Relaxed structures from a DFT study of iPrOH adsorbed on Si0.5Ge0.5(100), with OH on each dimer's Si and H on its Ge, on alternate sides of the row

They can include metastable forms and reference structures, such as a clean host or a free molecule. Learned potentials proposed many of the starting structures, and made any amorphous part.

A slab (C3Ge28H32O5Si28), relaxed in r2SCAN+rVV10 with the first 32 atoms held:
96
Lattice="11.0667 0 0 0 11.0667 0 0 0 32" pbc="T T F"
H 3.598 0.842 5.015
H 9.121 0.841 5.006
H 4.704 1.916 5.021
H 10.257 1.954 5.036
H 0.807 3.582 5.037
H 6.372 3.599 5.017
H 1.93 4.685 5.029
H 7.483 4.721 5.046
H 9.133 6.326 5.044
H 3.584 6.371 5
H 4.724 7.489 5.036
H 10.237 7.505 5.044
H 0.831 9.102 5.049
H 6.342 9.119 5.042
H 1.928 10.234 5.017
H 7.467 10.225 5.018
Ge 2.767 0 5.959
Ge 8.3 0 5.959
Si 0 2.767 5.959
Ge 5.533 2.767 5.959
Ge 2.767 5.533 5.959
Si 8.3 5.533 5.959
Si 0 8.3 5.959
Si 5.533 8.3 5.959
Si 1.383 1.383 7.343
Ge 6.917 1.383 7.343
Si 4.15 4.15 7.343
Ge 9.683 4.15 7.343
Si 1.383 6.917 7.343
Si 6.917 6.917 7.343
Ge 4.15 9.683 7.343
Ge 9.683 9.683 7.343
Si 2.723 2.809 8.675
Si 0.049 5.517 8.702
Ge 5.537 5.529 8.721
Ge 2.756 8.273 8.743
Si 8.256 8.305 8.687
Si 5.545 11.053 8.715
Ge 0.003 0.04 8.76
Ge 8.333 2.738 8.787
Ge 4.118 1.393 9.992
Ge 9.663 6.904 9.987
Si 1.368 4.135 10.132
Si 6.936 4.16 10.065
Si 1.398 9.695 10.06
Si 9.722 1.396 10.223
Ge 4.161 6.908 10.22
Ge 6.9 9.668 10.162
Ge 5.525 2.792 11.384
Si 8.283 5.543 11.359
Ge 11.051 8.323 11.374
Si 2.772 11.054 11.357
Si 0.04 2.769 11.568
Ge 2.732 5.484 11.626
Si 5.537 8.297 11.629
Ge 8.341 11.057 11.619
Si 1.456 1.294 12.81
Ge 9.645 4.238 12.849
Si 6.984 6.84 12.836
Si 4.075 9.747 12.831
Ge 6.84 1.432 12.919
Ge 1.294 6.984 12.935
Si 9.761 9.612 12.912
Ge 4.23 4.096 12.993
Si 5.014 0.421 14.082
Ge 3.27 2.158 14.143
Ge 7.778 3.323 14.146
Si 10.536 6.052 14.144
Ge 8.788 7.781 14.116
Ge 2.236 8.897 14.12
Si 0.476 10.616 14.065
Si 6.085 5.099 14.166
H 8.36 8.149 15.547
O 0.002 0.007 15.591
H 2.84 2.454 15.596
H 8.196 2.969 15.59
H 2.6 8.572 15.573
O 5.443 10.891 15.597
O 5.833 5.531 15.725
O 11.004 5.641 15.681
H 5.64 6.481 15.899
H 5.519 8.953 15.926
H 6.023 0.394 16.112
H 0.608 0.587 16.061
H 10.327 5.26 16.247
O 5.229 8.095 16.275
H 3.163 6.78 17.202
H 3.884 9.143 17.429
C 4.616 8.335 17.556
C 3.9 7.063 17.955
H 4.613 6.243 18.064
H 6.189 9.657 18.233
C 5.667 8.758 18.566
H 6.405 7.962 18.694
H 3.386 7.205 18.907
H 5.21 8.969 19.535

A slab (C3Ge28H32O5Si28), relaxed in r2SCAN+rVV10 with the first 32 atoms held:
96
Lattice="11.0667 0 0 0 11.0667 0 0 0 32" pbc="T T F"
H 3.598 0.842 5.015
H 9.121 0.841 5.006
H 4.704 1.916 5.021
H 10.257 1.954 5.036
H 0.807 3.582 5.037
H 6.372 3.599 5.017
H 1.93 4.685 5.029
H 7.483 4.721 5.046
H 9.133 6.326 5.044
H 3.584 6.371 5
H 4.724 7.489 5.036
H 10.237 7.505 5.044
H 0.831 9.102 5.049
H 6.342 9.119 5.042
H 1.928 10.234 5.017
H 7.467 10.225 5.018
Ge 2.767 0 5.959
Ge 8.3 0 5.959
Si 0 2.767 5.959
Ge 5.533 2.767 5.959
Ge 2.767 5.533 5.959
Si 8.3 5.533 5.959
Si 0 8.3 5.959
Si 5.533 8.3 5.959
Si 1.383 1.383 7.343
Ge 6.917 1.383 7.343
Si 4.15 4.15 7.343
Ge 9.683 4.15 7.343
Si 1.383 6.917 7.343
Si 6.917 6.917 7.343
Ge 4.15 9.683 7.343
Ge 9.683 9.683 7.343
Si 2.72 2.808 8.674
Si 0.042 5.519 8.703
Ge 5.542 5.528 8.722
Ge 2.758 8.275 8.741
Si 8.256 8.304 8.691
Si 5.549 11.046 8.713
Ge 0.001 0.045 8.759
Ge 8.334 2.738 8.788
Ge 4.115 1.383 9.981
Ge 9.655 6.901 9.997
Si 1.355 4.129 10.127
Si 6.946 4.164 10.07
Si 1.398 9.699 10.053
Si 9.717 1.396 10.228
Ge 4.174 6.917 10.215
Ge 6.906 9.671 10.171
Ge 5.539 2.768 11.361
Si 8.284 5.541 11.389
Ge 11.049 8.333 11.364
Si 2.773 11.05 11.355
Si 0.023 2.773 11.58
Ge 2.722 5.496 11.589
Si 5.549 8.299 11.64
Ge 8.345 11.06 11.638
Si 1.437 1.281 12.801
Si 4.088 9.758 12.832
Ge 6.844 1.446 12.937
Ge 4.218 4.088 12.917
Ge 9.646 4.245 12.895
Si 6.986 6.842 12.871
Ge 1.296 6.989 12.905
Si 9.766 9.6 12.926
Si 5.024 0.425 14.103
Ge 3.273 2.15 14.082
Si 6.016 5.094 14.145
Ge 2.264 8.878 14.112
Si 0.492 10.593 14.076
Ge 7.757 3.348 14.181
Si 10.572 6.062 14.173
Ge 8.805 7.77 14.151
H 2.846 2.464 15.549
H 8.147 2.977 15.625
H 8.385 8.158 15.575
H 2.66 8.527 15.556
O 0.019 11.041 15.605
O 5.374 10.976 15.64
O 5.539 5.52 15.667
O 11.027 5.687 15.712
H 0.922 5.593 15.85
H 4.574 5.58 15.782
H 2.753 4.28 15.852
H 6.062 0.39 16.107
H 0.657 0.479 16.116
O 2.73 5.191 16.19
C 2.87 5.122 17.641
H 3.63 7.139 17.672
H 1.809 3.247 17.827
H 3.852 4.681 17.852
H 1.874 7.009 17.888
H 0.793 4.686 18.027
C 2.836 6.55 18.132
C 1.776 4.26 18.235
H 2.968 6.577 19.214
H 1.903 4.187 19.317

A slab (C3Ge28H32O5Si28), relaxed in r2SCAN+rVV10 with the first 32 atoms held:
96
Lattice="11.0667 0 0 0 11.0667 0 0 0 32" pbc="T T F"
H 3.598 0.842 5.015
H 9.121 0.841 5.006
H 4.704 1.916 5.021
H 10.257 1.954 5.036
H 0.807 3.582 5.037
H 6.372 3.599 5.017
H 1.93 4.685 5.029
H 7.483 4.721 5.046
H 9.133 6.326 5.044
H 3.584 6.371 5
H 4.724 7.489 5.036
H 10.237 7.505 5.044
H 0.831 9.102 5.049
H 6.342 9.119 5.042
H 1.928 10.234 5.017
H 7.467 10.225 5.018
Ge 2.767 0 5.959
Ge 8.3 0 5.959
Si 0 2.767 5.959
Ge 5.533 2.767 5.959
Ge 2.767 5.533 5.959
Si 8.3 5.533 5.959
Si 0 8.3 5.959
Si 5.533 8.3 5.959
Si 1.383 1.383 7.343
Ge 6.917 1.383 7.343
Si 4.15 4.15 7.343
Ge 9.683 4.15 7.343
Si 1.383 6.917 7.343
Si 6.917 6.917 7.343
Ge 4.15 9.683 7.343
Ge 9.683 9.683 7.343
Si 2.722 2.809 8.675
Si 0.048 5.517 8.703
Ge 5.538 5.529 8.72
Ge 2.756 8.273 8.743
Si 8.256 8.304 8.688
Si 5.545 11.052 8.714
Ge 0.003 0.042 8.76
Ge 8.334 2.739 8.788
Ge 4.117 1.391 9.99
Ge 9.662 6.902 9.989
Si 1.367 4.135 10.132
Si 6.937 4.161 10.065
Si 1.399 9.696 10.058
Si 9.721 1.397 10.224
Ge 4.164 6.908 10.219
Ge 6.901 9.669 10.163
Ge 5.524 2.792 11.379
Si 8.285 5.54 11.366
Ge 11.049 8.327 11.371
Si 2.772 11.053 11.359
Si 0.039 2.77 11.572
Ge 2.732 5.486 11.62
Si 5.541 8.296 11.631
Ge 8.34 11.059 11.621
Si 1.456 1.294 12.811
Si 6.986 6.838 12.843
Si 4.077 9.747 12.833
Ge 6.84 1.439 12.916
Ge 9.637 4.226 12.862
Ge 1.286 6.979 12.927
Si 9.761 9.613 12.912
Ge 4.229 4.096 12.984
Si 5.015 0.427 14.077
Ge 3.27 2.161 14.14
Si 10.527 6.036 14.143
Ge 8.795 7.782 14.12
Ge 2.236 8.892 14.114
Si 0.477 10.617 14.065
Ge 7.77 3.321 14.164
Si 6.075 5.098 14.167
H 2.842 2.458 15.592
H 8.183 2.95 15.6
H 8.371 8.152 15.552
H 2.6 8.562 15.569
O 5.45 10.907 15.595
O 0.012 11.065 15.598
O 5.776 5.535 15.716
O 10.885 5.499 15.672
H 5.627 6.492 15.889
H 5.544 8.977 15.901
H 0.55 0.673 16.02
H 6.037 0.413 16.098
H 0.184 6.147 16.28
O 5.271 8.124 16.274
H 3.256 6.817 17.281
H 3.958 9.191 17.447
C 4.698 8.389 17.568
C 4.002 7.123 18.016
H 4.721 6.309 18.126
H 6.282 9.733 18.17
C 5.779 8.836 18.536
H 6.525 8.048 18.654
H 3.508 7.283 18.975
H 5.352 9.063 19.515

A slab (C3Ge28H32O5Si28), relaxed in r2SCAN+rVV10 with the first 32 atoms held:
96
Lattice="11.0667 0 0 0 11.0667 0 0 0 32" pbc="T T F"
H 3.598 0.842 5.015
H 9.121 0.841 5.006
H 4.704 1.916 5.021
H 10.257 1.954 5.036
H 0.807 3.582 5.037
H 6.372 3.599 5.017
H 1.93 4.685 5.029
H 7.483 4.721 5.046
H 9.133 6.326 5.044
H 3.584 6.371 5
H 4.724 7.489 5.036
H 10.237 7.505 5.044
H 0.831 9.102 5.049
H 6.342 9.119 5.042
H 1.928 10.234 5.017
H 7.467 10.225 5.018
Ge 2.767 0 5.959
Ge 8.3 0 5.959
Si 0 2.767 5.959
Ge 5.533 2.767 5.959
Ge 2.767 5.533 5.959
Si 8.3 5.533 5.959
Si 0 8.3 5.959
Si 5.533 8.3 5.959
Si 1.383 1.383 7.343
Ge 6.917 1.383 7.343
Si 4.15 4.15 7.343
Ge 9.683 4.15 7.343
Si 1.383 6.917 7.343
Si 6.917 6.917 7.343
Ge 4.15 9.683 7.343
Ge 9.683 9.683 7.343
Si 2.72 2.809 8.674
Si 0.042 5.519 8.703
Ge 5.542 5.528 8.721
Ge 2.758 8.274 8.741
Si 8.256 8.305 8.69
Si 5.549 11.047 8.714
Ge 0 0.045 8.759
Ge 8.334 2.738 8.789
Ge 4.115 1.385 9.982
Ge 9.655 6.901 9.996
Si 1.355 4.129 10.127
Si 6.944 4.164 10.07
Si 1.398 9.699 10.052
Si 9.716 1.395 10.228
Ge 4.175 6.917 10.215
Ge 6.906 9.671 10.17
Ge 5.537 2.77 11.365
Si 8.284 5.541 11.386
Ge 11.047 8.334 11.362
Si 2.773 11.05 11.355
Si 0.022 2.772 11.578
Ge 2.723 5.496 11.588
Si 5.55 8.3 11.641
Ge 8.343 11.059 11.639
Si 1.435 1.279 12.799
Si 4.088 9.759 12.833
Ge 6.842 1.446 12.939
Ge 4.215 4.09 12.924
Ge 9.643 4.242 12.891
Si 6.989 6.842 12.869
Ge 1.295 6.99 12.901
Si 9.765 9.598 12.927
Si 5.021 0.427 14.106
Ge 3.267 2.149 14.084
Si 6.015 5.1 14.146
Ge 2.264 8.877 14.11
Si 0.492 10.592 14.075
Ge 7.754 3.35 14.181
Si 10.575 6.054 14.168
Ge 8.809 7.764 14.153
H 2.825 2.457 15.548
H 8.147 2.979 15.624
H 8.387 8.153 15.576
H 2.663 8.526 15.553
O 0.018 11.04 15.604
O 5.371 10.985 15.646
O 5.557 5.545 15.668
O 11.052 5.664 15.698
H 0.951 5.571 15.805
H 4.596 5.56 15.828
H 2.776 4.253 15.902
H 6.084 0.378 16.096
H 0.651 0.488 16.111
O 2.736 5.173 16.212
H 1.729 7.113 17.639
C 2.597 5.142 17.665
H 3.763 3.333 17.898
H 1.638 4.658 17.89
H 3.49 7.086 17.852
H 4.692 4.83 18.08
C 2.556 6.584 18.113
C 3.732 4.354 18.287
H 2.425 6.636 19.194
H 3.597 4.296 19.368
